Relaxed structures: Fm-3m CdO(100) on P63/mmc MoSe2(0001)

5 cells of CdO(100) on 6 of MoSe2(0001), with [011] along [11-20]; the film is strained by +3.4% and −0.5% in the plane and −1.2% along its normal. The learned potential PET-MAD placed the film on the substrate, for up to three pairs of terminations. DFT then relaxed up to 6 Å on each side of the interface, with the rest of the substrate held and the rest of the film rigid, and the same atoms of each slab alone.

The interface (50 Cd, 24 Mo, 50 O and 48 Se atoms), relaxed in r2SCAN+rVV10:
172
Lattice="3.31 0 0 0 17.1991 0 0 0 60.48" pbc="T T F"
Se 1.66 0.955 6.813
Se 0.005 3.822 6.813
Se 1.66 6.688 6.813
Se 0.005 9.555 6.813
Se 1.66 12.421 6.813
Se 0.005 15.288 6.813
Mo 0.003 1.91 8.467
Mo 1.658 4.777 8.467
Mo 0.003 7.643 8.467
Mo 1.658 10.51 8.467
Mo 0.003 13.376 8.467
Mo 1.658 16.243 8.467
Se 1.657 0.954 10.116
Se 0.002 3.82 10.116
Se 1.657 6.687 10.116
Se 0.002 9.553 10.116
Se 1.657 12.42 10.116
Se 0.002 15.286 10.116
Se 0 1.911 13.401
Se 1.655 4.777 13.401
Se 0 7.644 13.401
Se 1.655 10.511 13.401
Se 0 13.377 13.401
Se 1.655 16.244 13.401
Mo 1.655 0.956 15.061
Mo 0 3.822 15.061
Mo 1.655 6.689 15.061
Mo 0 9.555 15.061
Mo 1.655 12.422 15.061
Mo 0 15.288 15.061
Se 0 1.911 16.72
Se 1.655 4.777 16.72
Se 0 7.644 16.72
Se 1.655 10.511 16.72
Se 0 13.377 16.72
Se 1.655 16.244 16.72
Se 1.655 0.956 19.964
Se 0 3.822 19.964
Se 1.655 6.689 19.964
Se 0 9.555 19.964
Se 1.655 12.422 19.964
Se 0 15.288 19.964
Mo 0 1.911 21.623
Mo 1.655 4.777 21.623
Mo 0 7.644 21.623
Mo 1.655 10.511 21.623
Mo 0 13.377 21.623
Mo 1.655 16.244 21.623
Se 1.655 0.956 23.283
Se 0 3.822 23.283
Se 1.655 6.689 23.283
Se 0 9.555 23.283
Se 1.655 12.422 23.283
Se 0 15.288 23.283
Se 3.252 1.894 26.49
Se 1.604 4.78 26.474
Se 3.251 7.657 26.508
Se 1.603 16.22 26.542
Se 1.603 10.515 26.56
Se 3.254 13.364 26.574
Mo 3.258 3.82 28.127
Mo 1.595 6.675 28.148
Mo 1.596 0.961 28.16
Mo 3.257 9.538 28.203
Mo 1.599 12.414 28.235
Mo 3.258 15.288 28.214
Se 3.247 1.934 29.805
Se 1.607 4.756 29.794
Se 3.244 7.599 29.824
Se 1.606 16.276 29.85
Se 1.605 10.48 29.867
Se 3.25 13.386 29.883
O 0.647 1.41 32.81
Cd 2.186 3.132 32.813
O 0.405 4.858 32.795
Cd 2.188 6.581 32.816
O 0.651 8.299 32.811
Cd 2.22 10.024 32.819
O 0.498 11.743 32.804
Cd 2.161 13.454 32.82
O 0.502 15.165 32.81
Cd 2.218 16.883 32.819
Cd 0.545 1.413 35.113
O 2.187 3.138 35.107
Cd 0.528 4.855 35.109
O 2.187 6.572 35.11
Cd 0.545 8.296 35.113
O 2.206 10.016 35.11
Cd 0.534 11.736 35.113
O 2.176 13.452 35.113
Cd 0.534 15.171 35.114
O 2.205 16.893 35.111
O 0.536 1.414 37.415
Cd 2.191 3.134 37.415
O 0.536 4.854 37.415
Cd 2.191 6.574 37.415
O 0.536 8.294 37.415
Cd 2.191 10.014 37.415
O 0.536 11.734 37.415
Cd 2.191 13.454 37.415
O 0.536 15.174 37.415
Cd 2.191 16.894 37.415
Cd 0.536 1.414 39.74
O 2.191 3.134 39.74
Cd 0.536 4.854 39.74
O 2.191 6.574 39.74
Cd 0.536 8.294 39.74
O 2.191 10.014 39.74
Cd 0.536 11.734 39.74
O 2.191 13.454 39.74
Cd 0.536 15.174 39.74
O 2.191 16.894 39.74
O 0.536 1.414 42.065
Cd 2.191 3.134 42.065
O 0.536 4.854 42.065
Cd 2.191 6.574 42.065
O 0.536 8.294 42.065
Cd 2.191 10.014 42.065
O 0.536 11.734 42.065
Cd 2.191 13.454 42.065
O 0.536 15.174 42.065
Cd 2.191 16.894 42.065
Cd 0.536 1.414 44.39
O 2.191 3.134 44.39
Cd 0.536 4.854 44.39
O 2.191 6.574 44.39
Cd 0.536 8.294 44.39
O 2.191 10.014 44.39
Cd 0.536 11.734 44.39
O 2.191 13.454 44.39
Cd 0.536 15.174 44.39
O 2.191 16.894 44.39
O 0.536 1.414 46.715
Cd 2.191 3.134 46.715
O 0.536 4.854 46.715
Cd 2.191 6.574 46.715
O 0.536 8.294 46.715
Cd 2.191 10.014 46.715
O 0.536 11.734 46.715
Cd 2.191 13.454 46.715
O 0.536 15.174 46.715
Cd 2.191 16.894 46.715
Cd 0.536 1.414 49.04
O 2.191 3.134 49.04
Cd 0.536 4.854 49.04
O 2.191 6.574 49.04
Cd 0.536 8.294 49.04
O 2.191 10.014 49.04
Cd 0.536 11.734 49.04
O 2.191 13.454 49.04
Cd 0.536 15.174 49.04
O 2.191 16.894 49.04
O 0.535 1.414 51.338
Cd 2.19 3.133 51.347
O 0.535 4.854 51.338
Cd 2.19 6.573 51.347
O 0.535 8.294 51.338
Cd 2.19 10.012 51.347
O 0.535 11.733 51.338
Cd 2.19 13.452 51.347
O 0.535 15.173 51.338
Cd 2.19 16.892 51.347
Cd 0.536 1.413 53.639
Cd 0.536 4.853 53.639
Cd 0.536 8.293 53.639
Cd 0.536 11.733 53.639
Cd 0.536 15.172 53.639
O 2.189 3.133 53.652
O 2.189 6.573 53.652
O 2.189 10.013 53.652
O 2.189 13.452 53.652
O 2.189 16.892 53.652

The strained slab of Fm-3m CdO(100) alone (50 Cd and 50 O atoms), relaxed in r2SCAN+rVV10:
100
Lattice="3.31 0 0 0 17.1991 0 0 0 34.56" pbc="T T F"
O 0.523 1.413 6.855
Cd 2.18 3.132 6.866
O 0.523 4.852 6.855
Cd 2.18 6.572 6.866
O 0.523 8.292 6.855
Cd 2.18 10.012 6.866
O 0.523 11.732 6.855
Cd 2.18 13.452 6.866
O 0.523 15.172 6.855
Cd 2.18 16.892 6.866
Cd 0.524 1.412 9.16
O 2.178 3.133 9.168
Cd 0.524 4.852 9.16
O 2.178 6.573 9.168
Cd 0.524 8.292 9.16
O 2.178 10.013 9.168
Cd 0.524 11.732 9.16
O 2.178 13.452 9.168
Cd 0.524 15.171 9.16
O 2.178 16.892 9.168
O 0.525 1.414 11.468
Cd 2.18 3.134 11.468
O 0.525 4.854 11.468
Cd 2.18 6.573 11.468
O 0.525 8.293 11.468
Cd 2.18 10.013 11.468
O 0.525 11.733 11.468
Cd 2.18 13.453 11.468
O 0.525 15.173 11.468
Cd 2.18 16.893 11.468
Cd 0.525 1.414 13.793
O 2.18 3.134 13.793
Cd 0.525 4.854 13.793
O 2.18 6.573 13.793
Cd 0.525 8.293 13.793
O 2.18 10.013 13.793
Cd 0.525 11.733 13.793
O 2.18 13.453 13.793
Cd 0.525 15.173 13.793
O 2.18 16.893 13.793
O 0.525 1.414 16.118
Cd 2.18 3.134 16.118
O 0.525 4.854 16.118
Cd 2.18 6.573 16.118
O 0.525 8.293 16.118
Cd 2.18 10.013 16.118
O 0.525 11.733 16.118
Cd 2.18 13.453 16.118
O 0.525 15.173 16.118
Cd 2.18 16.893 16.118
Cd 0.525 1.414 18.443
O 2.18 3.134 18.443
Cd 0.525 4.854 18.443
O 2.18 6.573 18.443
Cd 0.525 8.293 18.443
O 2.18 10.013 18.443
Cd 0.525 11.733 18.443
O 2.18 13.453 18.443
Cd 0.525 15.173 18.443
O 2.18 16.893 18.443
O 0.525 1.414 20.768
Cd 2.18 3.134 20.768
O 0.525 4.854 20.768
Cd 2.18 6.573 20.768
O 0.525 8.293 20.768
Cd 2.18 10.013 20.768
O 0.525 11.733 20.768
Cd 2.18 13.453 20.768
O 0.525 15.173 20.768
Cd 2.18 16.893 20.768
Cd 0.525 1.414 23.093
O 2.18 3.134 23.093
Cd 0.525 4.854 23.093
O 2.18 6.573 23.093
Cd 0.525 8.293 23.093
O 2.18 10.013 23.093
Cd 0.525 11.733 23.093
O 2.18 13.453 23.093
Cd 0.525 15.173 23.093
O 2.18 16.893 23.093
O 0.524 1.413 25.391
Cd 2.179 3.132 25.4
O 0.524 4.853 25.391
Cd 2.179 6.572 25.4
O 0.524 8.293 25.391
Cd 2.179 10.012 25.4
O 0.524 11.733 25.391
Cd 2.179 13.451 25.4
O 0.524 15.172 25.391
Cd 2.179 16.891 25.4
Cd 0.525 1.412 27.692
O 2.178 3.132 27.705
Cd 0.525 4.852 27.692
O 2.178 6.572 27.705
Cd 0.525 8.292 27.692
O 2.178 10.012 27.705
Cd 0.525 11.732 27.692
O 2.178 13.452 27.705
Cd 0.525 15.172 27.692
O 2.178 16.891 27.705
